Relaxed surfaces of CoTc3 (R-3m)

Miller indices refer to the conventional cell with roughly a = 5.3 Å, c = 19.3 Å. A slab's termination, or an adsorbate's site, needn't be the most stable one. Unless it was free, the lattice is the bulk crystal's, which may come from another functional.

A (0001) slab with H added as an adsorbate (Co6HTc18), relaxed in RPBE with the first 16 atoms held:
25
Lattice="5.3875 0 0 -2.6938 4.6657 0 0 0 25.2336" pbc="T T F"
Tc 1.347 0.778 6.047
Tc 4.041 0.778 6.047
Co 0 3.11 6.045
Tc 2.694 3.111 6.047
Co 0 0 8.098
Tc 2.694 0.009 8.08
Tc 1.355 2.328 8.08
Tc 4.033 2.328 8.08
Tc 1.342 0.775 10.269
Tc 4.045 0.775 10.269
Co 0 3.11 10.282
Tc 2.694 3.116 10.269
Co 0 0 12.452
Tc 2.694 0 12.452
Tc -1.347 2.333 12.452
Tc 1.347 2.333 12.452
Co 2.694 1.555 14.593
Tc 0.002 1.556 14.688
Tc -1.343 3.886 14.69
Tc 1.347 3.886 14.688
Tc -1.337 2.331 16.716
Tc 1.347 2.333 16.714
Co -2.692 4.665 16.685
Tc 0.006 4.658 16.716
H 0.003 3.109 17.91

A (0001) slab with H added as an adsorbate (Co6HTc18), relaxed in RPBE with the first 16 atoms held:
25
Lattice="5.3875 0 0 -2.6938 4.6657 0 0 0 25.2336" pbc="T T F"
Tc 2.694 0.013 6.038
Tc 1.358 2.326 6.038
Tc 4.029 2.326 6.038
Co 0 0 6.052
Tc 0 1.552 8.058
Co 2.694 1.555 8.086
Tc -1.35 3.89 8.058
Tc 1.35 3.89 8.058
Co 0 0 10.282
Tc 2.694 0 10.282
Tc -1.347 2.333 10.282
Tc 1.347 2.333 10.282
Tc 1.342 0.775 12.465
Tc 4.045 0.775 12.465
Co 0 3.11 12.452
Tc 2.694 3.116 12.465
Co 0 0 14.628
Tc 2.692 0.004 14.642
Tc 1.348 2.332 14.648
Tc 4.036 2.332 14.642
Tc 1.348 0.752 16.701
Tc 4.025 0.786 16.683
Co -0.01 3.116 16.722
Tc 2.716 3.122 16.701
H 1.243 2.393 17.719

A (0001) slab with H added as an adsorbate (Co6HTc18), relaxed in RPBE with the first 16 atoms held:
25
Lattice="5.3875 0 0 -2.6938 4.6657 0 0 0 25.2336" pbc="T T F"
Tc 2.694 0.013 6.038
Tc 1.358 2.326 6.038
Tc 4.029 2.326 6.038
Co 0 0 6.052
Tc 0 1.552 8.058
Co 2.694 1.555 8.086
Tc -1.35 3.89 8.058
Tc 1.35 3.89 8.058
Co 0 0 10.282
Tc 2.694 0 10.282
Tc -1.347 2.333 10.282
Tc 1.347 2.333 10.282
Tc 1.342 0.775 12.465
Tc 4.045 0.775 12.465
Co 0 3.11 12.452
Tc 2.694 3.116 12.465
Co 0 0 14.643
Tc -1.344 2.335 14.641
Tc 1.344 2.335 14.641
Tc 0 4.662 14.641
Tc 1.354 0.782 16.676
Tc 4.033 0.782 16.676
Co 0 3.11 16.744
Tc 2.694 3.102 16.676
H 0 3.11 18.264

A (0001) slab with NH added as an adsorbate (Co6HNTc18), relaxed in RPBE with the first 16 atoms held:
26
Lattice="5.3875 0 0 -2.6938 4.6657 0 0 0 25.2336" pbc="T T F"
Tc 2.694 0.013 6.038
Tc 1.358 2.326 6.038
Tc 4.029 2.326 6.038
Co 0 0 6.052
Tc 0 1.552 8.058
Co 2.694 1.555 8.086
Tc -1.35 3.89 8.058
Tc 1.35 3.89 8.058
Co 0 0 10.282
Tc 2.694 0 10.282
Tc -1.347 2.333 10.282
Tc 1.347 2.333 10.282
Tc 1.342 0.775 12.465
Tc 4.045 0.775 12.465
Co 0 3.11 12.452
Tc 2.694 3.116 12.465
Tc -1.332 2.33 14.636
Tc 1.343 2.335 14.603
Tc 0.01 4.655 14.636
Co 5.385 0.002 14.655
Tc 1.312 0.719 16.736
Tc 4.011 0.795 16.664
Tc 2.727 3.171 16.736
Co -0.051 3.14 16.77
N 1.273 2.376 17.922
H 1.17 2.437 18.938

A (0001) slab with NH added as an adsorbate (Co6HNTc18), relaxed in RPBE with the first 16 atoms held:
26
Lattice="5.3875 0 0 -2.6938 4.6657 0 0 0 25.2336" pbc="T T F"
Tc 1.347 0.778 6.047
Tc 4.041 0.778 6.047
Co 0 3.11 6.045
Tc 2.694 3.111 6.047
Co 0 0 8.098
Tc 2.694 0.009 8.08
Tc 1.355 2.328 8.08
Tc 4.033 2.328 8.08
Tc 1.342 0.775 10.269
Tc 4.045 0.775 10.269
Co 0 3.11 10.282
Tc 2.694 3.116 10.269
Co 0 0 12.452
Tc 2.694 0 12.452
Tc -1.347 2.333 12.452
Tc 1.347 2.333 12.452
Tc -1.344 3.887 14.642
Tc 0.018 1.528 14.668
Co 2.702 1.55 14.661
Tc 1.38 3.886 14.668
Tc 2.727 0.067 16.748
Tc 1.332 2.342 16.673
Tc 3.999 2.271 16.748
Co 5.348 0.023 16.754
N -1.415 3.928 17.934
H -1.542 4.002 18.947

A (0001) slab with NH added as an adsorbate (Co6HNTc18), relaxed in RPBE with the first 16 atoms held:
26
Lattice="5.3875 0 0 -2.6938 4.6657 0 0 0 25.2336" pbc="T T F"
Tc 2.694 0.013 6.038
Tc 1.358 2.326 6.038
Tc 4.029 2.326 6.038
Co 0 0 6.052
Tc 0 1.552 8.058
Co 2.694 1.555 8.086
Tc -1.35 3.89 8.058
Tc 1.35 3.89 8.058
Co 0 0 10.282
Tc 2.694 0 10.282
Tc -1.347 2.333 10.282
Tc 1.347 2.333 10.282
Tc 1.342 0.775 12.465
Tc 4.045 0.775 12.465
Co 0 3.11 12.452
Tc 2.694 3.116 12.465
Co 0 0 14.527
Tc 2.694 0.011 14.665
Tc 1.356 2.329 14.665
Tc 4.033 2.329 14.665
Co 0.001 3.112 16.655
Tc 1.356 0.785 16.768
Tc 4.034 0.785 16.768
Tc 2.695 3.105 16.768
N 2.695 1.559 18.133
H 2.696 1.559 19.156
